Relaxed structures from a DFT study of Pb at the Σ5 (310)[001] symmetric tilt grain boundary in fcc Au

They can include metastable forms and reference structures, such as a clean host or a free molecule. Learned potentials proposed many of the starting structures, and made any amorphous part.

A periodic cell (Au107Pb), relaxed in r2SCAN:
108
Lattice="12.3734 0 0 0 12.3734 0 0 0 12.3734" pbc="T T T"
Au 4.135 0 0
Pb 8.248 0 0.001
Au 12.362 -0.001 0.001
Au 2.061 2.056 -0.001
Au 6.132 2.115 0.002
Au 10.364 2.115 0.001
Au 0.024 4.147 -0.001
Au 4.099 4.146 0
Au 8.247 4.115 -0.001
Au 2.062 6.186 0
Au 6.188 6.189 -0.001
Au 10.308 6.184 0.001
Au 0.024 8.226 0
Au 4.099 8.226 0.001
Au 8.25 8.257 0.001
Au 2.063 10.317 0.001
Au 6.132 10.258 0
Au 10.364 10.258 -0.001
Au 2.063 0.001 2.059
Au 6.134 0.003 2.118
Au 0.015 2.066 2.071
Au 4.11 2.069 2.072
Au 8.248 2.118 2.12
Au 2.062 4.125 2.068
Au 6.176 4.139 2.071
Au 10.321 4.135 2.071
Au 0.004 6.184 2.069
Au 4.121 6.186 2.07
Au 8.248 6.186 2.06
Au 2.062 8.247 2.068
Au 6.178 8.237 2.072
Au 10.32 8.233 2.072
Au 0.015 10.303 2.072
Au 4.11 10.306 2.072
Au 8.25 10.257 2.117
Au 10.364 12.371 2.116
Au 8.248 0 4.114
Au 2.062 2.067 4.128
Au 6.176 2.069 4.142
Au 10.32 2.067 4.138
Au 0.005 4.122 4.129
Au 4.121 4.125 4.13
Au 2.063 6.186 4.128
Au 6.18 6.188 4.129
Au 10.319 6.185 4.127
Au 0.003 8.248 4.127
Au 4.121 8.25 4.129
Au 2.063 10.307 4.128
Au 6.178 10.305 4.139
Au 10.318 10.303 4.138
Au 0.025 12.372 4.15
Au 4.1 0 4.15
Au 8.248 4.148 4.152
Au 8.249 8.226 4.151
Au 2.062 0 6.187
Au 6.19 -0.001 6.189
Au 10.307 0 6.185
Au 0.002 2.065 6.186
Au 4.12 2.066 6.188
Au 8.248 2.054 6.188
Au 2.063 4.127 6.188
Au 6.179 4.125 6.189
Au 10.317 4.123 6.187
Au 0.003 6.184 6.186
Au 4.121 6.188 6.188
Au 8.249 6.186 6.187
Au 2.061 8.245 6.186
Au 6.18 8.25 6.187
Au 10.318 8.247 6.185
Au 0.004 10.307 6.186
Au 4.122 10.308 6.187
Au 8.249 10.319 6.186
Au 0.024 -0.001 8.224
Au 4.099 0.001 8.224
Au 2.061 2.066 8.246
Au 6.179 2.07 8.236
Au 10.319 2.068 8.235
Au 0.002 4.123 8.245
Au 4.12 4.125 8.246
Au 8.248 4.147 8.223
Au 2.061 6.187 8.245
Au 6.178 6.188 8.247
Au 10.317 6.185 8.245
Au 0.003 8.248 8.243
Au 8.249 8.225 8.222
Au 4.119 8.251 8.244
Au 2.062 10.306 8.246
Au 6.178 10.306 8.236
Au 10.321 10.304 8.232
Au 8.25 0 8.26
Au 6.133 0.002 10.259
Au 0.013 2.067 10.302
Au 4.109 2.07 10.302
Au 8.247 2.115 10.257
Au 2.061 4.126 10.305
Au 6.176 4.14 10.302
Au 10.318 4.136 10.302
Au 0.002 6.186 10.303
Au 4.12 6.189 10.304
Au 8.248 6.187 10.314
Au 2.061 8.248 10.305
Au 6.176 8.238 10.303
Au 10.321 8.235 10.303
Au 0.014 10.304 10.302
Au 4.109 10.307 10.303
Au 8.25 10.255 10.255
Au 2.061 12.372 10.315
Au 10.363 12.371 10.256

A periodic cell (Au108Pb), relaxed in r2SCAN:
109
Lattice="12.3734 0 0 0 12.3734 0 0 0 12.3734" pbc="T T T"
Au 2.671 2.036 0.001
Pb 0.016 2.054 0.005
Au 6.201 2.051 0.005
Au 9.734 2.065 0.008
Au 4.247 4.244 0.006
Au 8.146 4.256 0.006
Au 0.01 4.712 0.005
Au 2.215 6.287 0.007
Au 6.197 6.25 0.005
Au 10.188 6.296 0.006
Au 0.015 8.234 0.005
Au 4.216 8.239 0.005
Au 8.188 8.237 0.005
Au 2.213 10.179 0.003
Au 6.207 10.225 0.004
Au 10.191 10.187 0.003
Au 0.02 11.767 0.005
Au 4.257 12.219 0.003
Au 8.156 12.232 0.004
Au 2.042 0.021 2.025
Au 10.369 0.032 2.03
Au 2.043 4.073 2.026
Au 10.363 4.078 2.035
Au 6.204 4.138 2.093
Au 4.15 6.179 2.108
Au 8.261 6.181 2.112
Au 2.107 8.234 2.096
Au 6.205 8.239 2.111
Au 10.3 8.242 2.095
Au 4.147 10.295 2.108
Au 8.262 10.301 2.109
Au 6.205 12.339 2.091
Au 4.251 2.052 2.202
Au 8.153 2.052 2.207
Au 0.015 6.29 2.206
Au 0.019 10.184 2.203
Au 0.023 2.046 2.663
Au 4.149 4.152 4.136
Au 8.26 4.152 4.138
Au 2.12 6.176 4.134
Au 6.205 6.188 4.145
Au 10.287 6.181 4.139
Au 4.155 8.236 4.143
Au 8.252 8.24 4.145
Au 2.12 10.295 4.133
Au 6.203 10.289 4.142
Au 10.287 10.297 4.135
Au 4.145 12.323 4.132
Au 8.261 12.326 4.136
Au 2.217 2.054 4.244
Au 6.199 2.051 4.205
Au 10.196 2.054 4.243
Au 0.015 4.248 4.242
Au 0.015 8.24 4.206
Au 0.016 12.223 4.243
Au 4.215 2.05 6.195
Au 0.015 2.051 6.19
Au 8.189 2.052 6.188
Au 2.102 4.138 6.191
Au 10.301 4.138 6.196
Au 6.202 4.157 6.194
Au 0.014 6.25 6.19
Au 4.154 6.186 6.192
Au 8.251 6.189 6.194
Au 2.12 8.235 6.189
Au 6.202 8.238 6.192
Au 10.284 8.241 6.194
Au 0.016 10.226 6.194
Au 4.152 10.287 6.189
Au 8.251 10.29 6.192
Au 2.103 12.336 6.186
Au 6.202 12.318 6.19
Au 10.301 12.337 6.191
Au 2.207 2.047 8.14
Au 10.187 2.047 8.139
Au 0.014 4.252 8.14
Au 0.015 12.227 8.141
Au 6.205 2.05 8.179
Au 4.142 4.149 8.246
Au 2.117 6.178 8.247
Au 6.201 6.186 8.241
Au 10.284 6.181 8.249
Au 0.015 8.236 8.178
Au 4.152 8.236 8.238
Au 8.249 8.24 8.241
Au 2.116 10.295 8.245
Au 6.199 10.288 8.239
Au 10.284 10.3 8.25
Au 4.144 12.323 8.245
Au 8.255 12.324 8.248
Au 8.259 4.151 8.251
Au 0.008 2.055 9.72
Au 4.25 2.05 10.176
Au 8.152 2.049 10.182
Au 0.011 6.29 10.178
Au 0.015 10.185 10.179
Au 2.039 0.024 10.349
Au 6.199 4.136 10.292
Au 4.143 6.174 10.274
Au 8.256 6.18 10.274
Au 2.103 8.233 10.288
Au 6.199 8.237 10.273
Au 10.297 8.241 10.287
Au 4.142 10.294 10.272
Au 8.255 10.297 10.275
Au 6.2 12.337 10.29
Au 10.361 0.03 10.358
Au 2.036 4.071 10.353
Au 10.361 4.081 10.358

A periodic cell (Au73Pb), relaxed in r2SCAN with the first 13 atoms held:
74
Lattice="4.1245 6.5214 0 -4.1245 6.5214 0 0 0 24.7819" pbc="T T T"
Au 1.026 4.708 0.21
Au -3.099 6.746 0.444
Au -0.873 2.308 0.667
Au -1.187 8.827 0.663
Au 1.033 7.198 1.321
Au -1.129 5.269 1.932
Au 3.186 5.262 1.931
Au -1.05 7.106 22.863
Au 3.113 7.107 22.861
Au 1.032 2.493 23.344
Au 1.032 8.75 23.654
Au -1.59 4.627 24.039
Au -0.486 11.145 24.031
Au 1.027 9.785 2.411
Au 1.039 3.196 2.581
Au -1.055 7.786 3.244
Au 3.121 7.787 3.248
Au -3.097 5.844 3.837
Au 1.037 5.827 3.853
Au -1.051 3.877 4.453
Au -1.008 10.399 4.48
Au 1.044 1.919 5.148
Au 1.024 8.453 5.129
Au -1.027 6.448 5.785
Au 3.095 6.473 5.806
Au 1.03 4.508 6.441
Au 1.039 11.024 6.458
Au -1.03 2.593 7.032
Au -1.026 9.08 7.108
Au -3.023 7.127 7.709
Au 0.968 7.129 7.705
Au 3.095 5.107 8.334
Au -1.027 5.142 8.42
Au 1.009 3.207 9.102
Au 1.064 9.725 9.124
Au 3.095 7.673 9.429
Au -1.021 7.779 9.78
Au -3.074 5.857 10.346
Au 1.016 5.852 10.352
Au -1.03 10.542 10.942
Au -1.032 4.195 11.186
Au 0.539 1.795 11.557
Au 1.555 8.298 11.575
Au -1.021 8.329 12.56
Pb 3.117 6.24 13.04
Au 1.068 4.06 13.062
Au 1.011 10.571 13.076
Au -1.028 5.848 13.698
Au -3.081 7.887 14.385
Au 1.035 7.881 14.382
Au -1.015 3.283 14.937
Au -1.027 9.909 14.996
Au 1.043 5.287 15.645
Au -3.089 5.288 15.658
Au -1.031 7.221 16.323
Au 3.105 7.24 16.261
Au 1.041 9.2 16.926
Au 1.035 2.679 16.96
Au -1.015 4.61 17.615
Au -1.036 11.165 17.572
Au -3.091 6.57 18.246
Au 1.038 6.6 18.232
Au -1.041 2.022 18.914
Au -1.016 8.542 18.9
Au 1.022 10.442 19.497
Au 1.043 3.969 19.571
Au -0.959 5.92 20.181
Au 3.033 5.921 20.159
Au -3.09 7.915 20.764
Au 1.036 7.869 20.912
Au -1.061 3.289 21.579
Au -0.994 9.8 21.566
Au -3.097 5.343 21.88
Au 1.04 5.236 22.236

A periodic cell (Au73Pb), relaxed in r2SCAN with the first 13 atoms held:
74
Lattice="4.1245 6.5214 0 -4.1245 6.5214 0 0 0 24.7819" pbc="T T T"
Au 1.026 4.708 0.21
Au -3.099 6.746 0.444
Au -0.873 2.308 0.667
Au -1.187 8.827 0.663
Au 1.033 7.198 1.321
Au -1.129 5.269 1.932
Au 3.186 5.262 1.931
Au -1.05 7.106 22.863
Au 3.113 7.107 22.861
Au 1.032 2.493 23.344
Au 1.032 8.75 23.654
Au -1.59 4.627 24.039
Au -0.486 11.145 24.031
Au 1.027 9.796 2.398
Au 1.032 3.205 2.582
Au 3.112 7.806 3.249
Au -1.053 7.807 3.25
Au -3.097 5.876 3.825
Au 1.027 5.856 3.858
Au -1.048 3.908 4.466
Au -1.02 10.43 4.473
Au 1.026 8.498 5.136
Au 1.027 1.966 5.159
Au -1.033 6.522 5.799
Au 3.084 6.524 5.803
Au 1.022 4.589 6.442
Au 1.025 11.083 6.423
Au -1.046 2.633 7.081
Au -1.033 9.156 7.082
Au -3.1 7.173 7.713
Au 1.022 7.186 7.776
Au -1.037 5.243 8.373
Au 3.08 5.24 8.377
Au 1.021 3.333 9.014
Au 1.016 9.75 9.094
Au -1.046 7.838 9.648
Au 3.088 7.838 9.648
Au -3.101 5.813 10.334
Au -1.011 4.015 10.932
Au -1.077 10.546 10.941
Pb 1.011 6.218 11.002
Au 1.019 1.785 11.468
Au -0.537 8.311 12.471
Au 2.568 8.3 12.461
Au 1.024 10.731 12.82
Au 1.026 4.02 13.075
Au -1.054 5.857 13.695
Au 3.103 5.857 13.694
Au -3.105 7.782 14.253
Au 1.026 7.671 14.602
Au -1.065 3.213 14.912
Au -1.012 9.734 14.919
Au -3.099 5.149 15.615
Au 1.026 5.104 15.692
Au -1.108 7.145 16.334
Au 3.158 7.145 16.337
Au 1.024 2.565 16.941
Au 1.03 9.123 16.977
Au -1.035 4.527 17.58
Au -1.036 11.048 17.579
Au 1.028 6.512 18.221
Au -3.098 6.471 18.273
Au -1.042 1.95 18.923
Au -1.025 8.471 18.917
Au 1.028 10.383 19.519
Au 1.026 3.912 19.56
Au -0.961 5.865 20.174
Au 3.017 5.864 20.17
Au -3.093 7.881 20.776
Au 1.028 7.827 20.913
Au -1.069 3.259 21.576
Au -0.997 9.78 21.57
Au -3.096 5.324 21.882
Au 1.033 5.221 22.238

A periodic cell (Au73Pb), relaxed in r2SCAN with the first 13 atoms held:
74
Lattice="4.1245 6.5214 0 -4.1245 6.5214 0 0 0 24.7819" pbc="T T T"
Au 1.026 4.708 0.21
Au -3.099 6.746 0.444
Au -0.873 2.308 0.667
Au -1.187 8.827 0.663
Au 1.033 7.198 1.321
Au -1.129 5.269 1.932
Au 3.186 5.262 1.931
Au -1.05 7.106 22.863
Au 3.113 7.107 22.861
Au 1.032 2.493 23.344
Au 1.032 8.75 23.654
Au -1.59 4.627 24.039
Au -0.486 11.145 24.031
Au 1.031 9.79 2.411
Au 1.029 3.217 2.581
Au -1.054 7.811 3.249
Au 3.113 7.811 3.249
Au -3.097 5.883 3.832
Au 1.027 5.862 3.853
Au -1.061 3.918 4.472
Au -1.005 10.437 4.47
Au 1.028 8.513 5.147
Au 1.028 1.967 5.152
Au -1.037 6.535 5.803
Au 3.089 6.531 5.798
Au 1.025 4.571 6.414
Au 1.026 11.122 6.452
Au -1.032 2.646 7.081
Au -1.044 9.168 7.085
Au 1.025 7.188 7.713
Au -3.102 7.197 7.78
Au -1.046 5.259 8.38
Au 3.09 5.26 8.375
Au 1.022 9.866 9.026
Au 1.019 3.254 9.079
Au 3.08 7.856 9.649
Au -1.035 7.858 9.652
Au 1.022 5.828 10.336
Au -1.074 4.037 10.94
Au -1.01 10.556 10.934
Pb -3.11 6.233 10.998
Au 1.023 8.315 11.479
Au -0.529 1.806 12.466
Au -1.556 8.321 12.46
Au 1.024 4.229 12.819
Au 1.026 10.562 13.079
Au -1.025 5.879 13.691
Au 3.073 5.881 13.695
Au 1.018 7.799 14.257
Au -3.098 7.709 14.608
Au -1.008 3.235 14.918
Au -1.069 9.759 14.911
Au 1.022 5.164 15.608
Au -3.095 5.136 15.697
Au -0.979 7.162 16.34
Au 3.028 7.162 16.333
Au 1.024 9.105 16.902
Au 1.028 2.616 17.016
Au -1.019 4.542 17.582
Au -1.052 11.062 17.573
Au -3.098 6.503 18.242
Au 1.028 6.508 18.251
Au -1.061 1.962 18.92
Au -1.009 8.483 18.924
Au 1.027 10.398 19.487
Au 1.028 3.919 19.592
Au -0.973 5.875 20.175
Au 3.031 5.87 20.168
Au -3.098 7.877 20.768
Au 1.033 7.831 20.919
Au -1.073 3.263 21.574
Au -0.992 9.776 21.57
Au -3.096 5.316 21.88
Au 1.034 5.222 22.238

A periodic cell (Au73Pb), relaxed in r2SCAN with the first 13 atoms held:
74
Lattice="4.1245 6.5214 0 -4.1245 6.5214 0 0 0 24.7819" pbc="T T T"
Au 1.026 4.708 0.21
Au -3.099 6.746 0.444
Au -0.873 2.308 0.667
Au -1.187 8.827 0.663
Au 1.033 7.198 1.321
Au -1.129 5.269 1.932
Au 3.186 5.262 1.931
Au -1.05 7.106 22.863
Au 3.113 7.107 22.861
Au 1.032 2.493 23.344
Au 1.032 8.75 23.654
Au -1.59 4.627 24.039
Au -0.486 11.145 24.031
Au 1.029 9.782 2.413
Au 1.036 3.188 2.581
Au -1.054 7.781 3.242
Au 3.12 7.779 3.248
Au -3.099 5.832 3.838
Au 1.036 5.813 3.85
Au -1.052 3.861 4.456
Au -1.012 10.386 4.489
Au 1.046 1.902 5.149
Au 1.018 8.436 5.136
Au -1.029 6.441 5.783
Au 3.088 6.453 5.798
Au 1.025 4.483 6.443
Au 1.035 10.996 6.456
Au -1.029 2.555 7.039
Au -1.036 9.059 7.125
Au -3.048 7.103 7.711
Au 0.979 7.113 7.712
Au 3.093 5.103 8.329
Au -1.038 5.089 8.353
Au 1.068 3.157 9.162
Au 0.982 9.661 9.186
Au 3.092 7.664 9.466
Au -1.046 7.793 9.79
Au -2.96 5.817 10.324
Au 0.881 5.837 10.323
Au -1.027 3.867 10.994
Au -1.046 10.881 11.016
Au 0.445 1.548 11.734
Au 1.666 8.061 11.76
Au -1.013 8.57 12.479
Au 1.11 4.016 13.01
Au 0.962 10.56 13.001
Pb -1.016 5.919 13.207
Au 3.1 6.105 13.431
Au -3.148 7.946 14.435
Au 1.099 7.952 14.438
Au -1.02 3.401 14.957
Au -1.024 9.908 15.018
Au -3.104 5.323 15.594
Au 1.057 5.326 15.586
Au 3.101 7.231 16.294
Au -1.03 7.254 16.294
Au 1.042 9.238 16.948
Au 1.035 2.71 16.976
Au -1.011 4.666 17.563
Au -1.04 11.159 17.607
Au -3.096 6.586 18.226
Au 1.039 6.61 18.222
Au -1.043 2.039 18.896
Au -1.011 8.562 18.925
Au 1.049 10.466 19.5
Au 1.019 3.985 19.58
Au -0.968 5.939 20.162
Au 3.029 5.931 20.168
Au -3.097 7.922 20.757
Au 1.034 7.879 20.91
Au -1.068 3.287 21.577
Au -0.994 9.812 21.573
Au -3.093 5.354 21.883
Au 1.028 5.241 22.236

A periodic cell (Au73Pb), relaxed in r2SCAN with the first 13 atoms held:
74
Lattice="4.1245 6.5214 0 -4.1245 6.5214 0 0 0 24.7819" pbc="T T T"
Au 1.026 4.708 0.21
Au -3.099 6.746 0.444
Au -0.873 2.308 0.667
Au -1.187 8.827 0.663
Au 1.033 7.198 1.321
Au -1.129 5.269 1.932
Au 3.186 5.262 1.931
Au -1.05 7.106 22.863
Au 3.113 7.107 22.861
Au 1.032 2.493 23.344
Au 1.032 8.75 23.654
Au -1.59 4.627 24.039
Au -0.486 11.145 24.031
Au 1.028 9.786 2.409
Au 1.035 3.201 2.577
Au -1.056 7.798 3.241
Au 3.118 7.795 3.246
Au 1.032 5.844 3.847
Au -3.102 5.857 3.831
Au -1.057 3.891 4.446
Au -1.012 10.412 4.475
Au 1.039 1.937 5.144
Au 1.02 8.472 5.134
Au -1.04 6.478 5.78
Au 3.089 6.501 5.802
Au 1.026 4.529 6.419
Au 1.027 11.067 6.441
Au -1.027 2.626 7.025
Au -1.039 9.112 7.109
Au 0.951 7.143 7.701
Au -3.033 7.181 7.719
Au 3.063 5.141 8.321
Au -1.014 5.168 8.392
Au 1.047 9.763 9.045
Au 1.008 3.22 9.173
Au 3.068 7.728 9.432
Au -1.048 7.807 9.797
Au -3.083 5.911 10.294
Au 1.026 5.866 10.366
Au -0.978 10.623 10.95
Au -1.067 4.206 11.13
Au 1.295 8.371 11.497
Pb 0.048 1.533 12.001
Au -1.239 8.398 12.566
Au 1.106 4.277 12.886
Au 0.968 10.701 13.012
Au -1.016 5.893 13.679
Au 3.101 5.985 13.758
Au 1.06 7.862 14.263
Au -3.055 7.802 14.61
Au -1.002 3.271 14.834
Au -1.034 9.835 14.985
Au 1.021 5.216 15.637
Au -3.05 5.194 15.693
Au -0.951 7.198 16.344
Au 3.056 7.251 16.334
Au 1.046 9.167 16.907
Au 1.042 2.68 17.029
Au -1.01 4.586 17.602
Au -1.025 11.13 17.589
Au -3.079 6.553 18.24
Au 1.05 6.557 18.254
Au -1.044 2.004 18.927
Au -0.997 8.519 18.925
Au 1.037 10.428 19.495
Au 1.042 3.957 19.6
Au -0.962 5.908 20.184
Au 3.045 5.904 20.168
Au -3.088 7.898 20.77
Au 1.041 7.854 20.921
Au -1.064 3.277 21.579
Au -0.987 9.793 21.572
Au -3.093 5.331 21.884
Au 1.039 5.231 22.241

A periodic cell (Au73Pb), relaxed in r2SCAN with the first 13 atoms held:
74
Lattice="4.1245 6.5214 0 -4.1245 6.5214 0 0 0 24.7819" pbc="T T T"
Au 1.026 4.708 0.21
Au -3.099 6.746 0.444
Au -0.873 2.308 0.667
Au -1.187 8.827 0.663
Au 1.033 7.198 1.321
Au -1.129 5.269 1.932
Au 3.186 5.262 1.931
Au -1.05 7.106 22.863
Au 3.113 7.107 22.861
Au 1.032 2.493 23.344
Au 1.032 8.75 23.654
Au -1.59 4.627 24.039
Au -0.486 11.145 24.031
Au 1.028 9.79 2.399
Au 1.039 3.195 2.581
Au -1.051 7.797 3.243
Au 3.123 7.793 3.244
Au 1.041 5.836 3.848
Au -3.094 5.859 3.829
Au -1.048 3.889 4.444
Au -1.006 10.41 4.474
Au 1.027 8.471 5.125
Au 1.045 1.932 5.151
Au -1.015 6.474 5.779
Au 3.093 6.496 5.805
Au 1.041 4.544 6.431
Au 1.035 11.045 6.432
Au -1.034 2.624 7.021
Au -1.022 9.109 7.108
Au -3.009 7.137 7.705
Au 0.97 7.183 7.711
Au 3.127 5.134 8.33
Au -1.048 5.159 8.388
Au 1.025 3.244 9.036
Au 1.054 9.731 9.193
Au 3.117 7.728 9.425
Au -1.004 7.8 9.794
Au 1.02 5.906 10.29
Au -3.088 5.859 10.363
Au -1.084 10.632 10.973
Au -0.993 4.204 11.131
Au 0.78 1.847 11.478
Pb 2.029 8.037 12.002
Au -0.82 8.383 12.564
Au 0.964 10.756 12.901
Au 1.081 4.146 13.023
Au -1.053 5.874 13.677
Au 3.089 5.951 13.742
Au -3.137 7.838 14.248
Au 0.995 7.761 14.6
Au -1.062 3.249 14.846
Au -1.04 9.806 14.988
Au -3.09 5.205 15.644
Au 0.988 5.167 15.689
Au -1.125 7.181 16.337
Au 3.143 7.228 16.331
Au 1.016 2.627 16.941
Au 1.031 9.186 16.984
Au -1.033 4.574 17.606
Au -1.056 11.111 17.589
Au 1.023 6.564 18.226
Au -3.115 6.519 18.269
Au -1.05 1.99 18.928
Au -1.03 8.507 18.915
Au 1.019 10.421 19.524
Au 1.021 3.942 19.571
Au -0.966 5.899 20.182
Au 3.014 5.894 20.172
Au -3.096 7.901 20.772
Au 1.027 7.85 20.919
Au -1.071 3.276 21.581
Au -0.999 9.793 21.569
Au -3.098 5.342 21.887
Au 1.032 5.228 22.239

A periodic cell (Au73Pb), relaxed in r2SCAN with the first 13 atoms held:
74
Lattice="4.1245 6.5214 0 -4.1245 6.5214 0 0 0 24.7819" pbc="T T T"
Au 1.026 4.708 0.21
Au -3.099 6.746 0.444
Au -0.873 2.308 0.667
Au -1.187 8.827 0.663
Au 1.033 7.198 1.321
Au -1.129 5.269 1.932
Au 3.186 5.262 1.931
Au -1.05 7.106 22.863
Au 3.113 7.107 22.861
Au 1.032 2.493 23.344
Au 1.032 8.75 23.654
Au -1.59 4.627 24.039
Au -0.486 11.145 24.031
Au 1.027 9.781 2.408
Au 1.04 3.18 2.581
Au -1.048 7.784 3.244
Au 3.118 7.776 3.251
Au -3.102 5.829 3.838
Au 1.043 5.808 3.847
Au -1.053 3.847 4.44
Au -1.003 10.385 4.488
Au 1.042 1.896 5.159
Au 1.028 8.428 5.153
Au -1.029 6.412 5.755
Au 3.092 6.462 5.81
Au 1.009 4.471 6.435
Au 1.057 10.987 6.462
Au -1.023 2.564 7.067
Au -1.029 9.048 7.106
Au -2.962 7.073 7.736
Au 0.898 7.069 7.732
Au 3.088 5.069 8.282
Au -1.037 5.073 8.477
Au 1.052 3.262 9.222
Au 1.003 9.789 9.249
Pb 3.087 7.615 9.542
Au -1.029 7.885 9.811
Au -2.909 5.917 10.546
Au 0.836 5.906 10.542
Au -1.042 10.795 10.999
Au -1.041 4.075 11.288
Au 0.429 1.738 11.823
Au 1.597 8.263 11.816
Au -1.049 8.47 12.552
Au 1.13 4.231 13.047
Au 0.906 10.759 13.05
Au 3.08 6.253 13.38
Au -1.044 5.955 13.68
Au -3.092 7.927 14.462
Au 1.006 7.922 14.452
Au -1.04 3.36 14.852
Au -1.043 9.951 14.996
Au 1.034 5.322 15.647
Au -3.113 5.324 15.654
Au -1.043 7.268 16.347
Au 3.086 7.28 16.262
Au 1.038 9.248 16.938
Au 1.014 2.724 16.972
Au -1.027 4.643 17.581
Au -1.048 11.182 17.589
Au -3.11 6.595 18.24
Au 1.033 6.62 18.233
Au -1.05 2.039 18.906
Au -1.02 8.566 18.92
Au 1.03 10.468 19.498
Au 1.022 3.987 19.573
Au -0.97 5.936 20.172
Au 3.025 5.932 20.169
Au -3.098 7.924 20.762
Au 1.03 7.878 20.912
Au -1.07 3.288 21.576
Au -0.997 9.812 21.568
Au -3.096 5.353 21.884
Au 1.033 5.236 22.235

A slab (Au73Pb), relaxed in r2SCAN with the first 13 atoms held:
74
Lattice="4.1245 6.5214 0 -4.1245 6.5214 0 0 0 36.54" pbc="T T F"
Au -1.081 7.122 14.094
Au 3.123 7.103 14.099
Au 1.027 2.547 14.554
Au 1.032 8.751 14.861
Au -1.549 4.609 15.233
Au -0.486 11.129 15.25
Au 1.041 4.746 16.232
Au -3.088 6.739 16.375
Au -0.86 2.296 16.656
Au -1.196 8.816 16.657
Au 1.034 7.236 17.334
Au -1.137 5.313 17.918
Au 3.206 5.315 17.925
Pb -1.01 9.799 6.056
Au -3.115 5.276 7.027
Au 1.08 5.279 7.003
Au -1.019 7.124 7.437
Au 3.11 7.155 7.523
Au 0.998 2.526 7.954
Au 1.1 9.051 7.952
Au -1.003 4.466 8.671
Au -1.04 11.021 8.833
Au -3.054 6.585 9.503
Au 1.009 6.609 9.488
Au -1.026 2.003 10.086
Au -1.018 8.53 10.118
Au 1.056 10.411 10.665
Au 1.02 3.948 10.754
Au -0.977 5.874 11.354
Au 3.029 5.889 11.373
Au -3.1 7.901 11.997
Au 1.028 7.838 12.132
Au -1.071 3.259 12.754
Au -0.996 9.796 12.763
Au -3.094 5.317 13.09
Au 1.011 5.255 13.462
Au 1.036 9.825 18.424
Au 1.036 3.229 18.588
Au -1.046 7.834 19.272
Au 3.115 7.836 19.272
Au -3.088 5.893 19.86
Au 1.034 5.875 19.873
Au -1.044 3.942 20.483
Au -1.01 10.468 20.489
Au 1.04 1.988 21.177
Au 1.031 8.527 21.174
Au 3.095 6.546 21.836
Au -1.024 6.544 21.85
Au 1.022 4.607 22.472
Au 1.049 11.126 22.487
Au -1.024 2.663 23.103
Au -1.03 9.178 23.11
Au -3.084 7.23 23.779
Au 1.03 7.232 23.782
Au 3.098 5.239 24.411
Au -1.027 5.269 24.483
Au 1.017 3.321 25.078
Au 1.055 9.841 25.089
Au 3.097 7.875 25.692
Au -1.027 7.842 25.791
Au -3.085 5.944 26.401
Au 1.029 5.941 26.401
Au -1.029 10.439 27.001
Au -1.027 4.21 27.159
Au 0.964 2.04 27.588
Au 1.106 8.558 27.593
Au 3.095 6.451 28.272
Au 1.27 4.428 29.139
Au 0.799 10.952 29.137
Au -1.027 8.769 29.481
Au -1.029 2.768 29.607
Au -1.027 5.75 29.758
Au -3.259 7.247 30.05
Au 1.205 7.247 30.057

A slab (Au74Pb), relaxed in r2SCAN with the first 13 atoms held:
75
Lattice="4.1245 6.5214 0 -4.1245 6.5214 0 0 0 36.54" pbc="T T F"
Au -1.081 7.122 14.094
Au 3.123 7.103 14.099
Au 1.027 2.547 14.554
Au 1.032 8.751 14.861
Au -1.549 4.609 15.233
Au -0.486 11.129 15.25
Au 1.041 4.746 16.232
Au -3.088 6.739 16.375
Au -0.86 2.296 16.656
Au -1.196 8.816 16.657
Au 1.034 7.236 17.334
Au -1.137 5.313 17.918
Au 3.206 5.315 17.925
Pb -1.045 3.305 5.962
Au -1.038 9.929 6.478
Au -3.096 5.259 6.925
Au 1.022 5.257 6.908
Au -1.035 7.147 7.363
Au 3.086 7.101 7.36
Au 0.975 2.464 7.977
Au 1.076 9 7.979
Au -1.019 4.559 8.762
Au -1.049 11.185 8.925
Au -3.062 6.564 9.481
Au 0.993 6.599 9.468
Au -1.03 2 10.037
Au -1.039 8.54 10.068
Au 1.044 10.389 10.674
Au 1.015 3.938 10.757
Au -0.975 5.889 11.381
Au 3.007 5.932 11.418
Au -3.103 7.904 11.982
Au 1.012 7.862 12.124
Au -1.069 3.26 12.748
Au -1.008 9.797 12.765
Au -3.096 5.314 13.089
Au 1.013 5.258 13.465
Au 1.033 9.824 18.42
Au 1.035 3.224 18.586
Au -1.046 7.832 19.271
Au 3.114 7.832 19.271
Au -3.086 5.888 19.86
Au 1.032 5.869 19.87
Au -1.046 3.933 20.483
Au -1.011 10.46 20.484
Au 1.036 1.98 21.175
Au 1.031 8.518 21.172
Au -1.026 6.534 21.846
Au 3.093 6.533 21.835
Au 1.021 4.595 22.468
Au 1.046 11.113 22.484
Au -1.027 2.647 23.104
Au -1.033 9.165 23.107
Au -3.087 7.215 23.776
Au 1.028 7.216 23.78
Au 3.096 5.223 24.41
Au -1.03 5.252 24.474
Au 1.016 3.302 25.075
Au 1.051 9.822 25.085
Au 3.094 7.856 25.693
Au -1.03 7.821 25.782
Au -3.087 5.922 26.398
Au 1.025 5.919 26.398
Au -1.032 10.415 26.999
Au -1.03 4.185 27.149
Au 0.966 2.014 27.584
Au 1.097 8.532 27.589
Au 3.092 6.425 28.267
Au 1.263 4.403 29.131
Au 0.799 10.927 29.128
Au -1.03 8.743 29.48
Au -1.032 2.743 29.597
Au -1.03 5.726 29.752
Au -3.264 7.222 30.047
Au 1.204 7.221 30.053
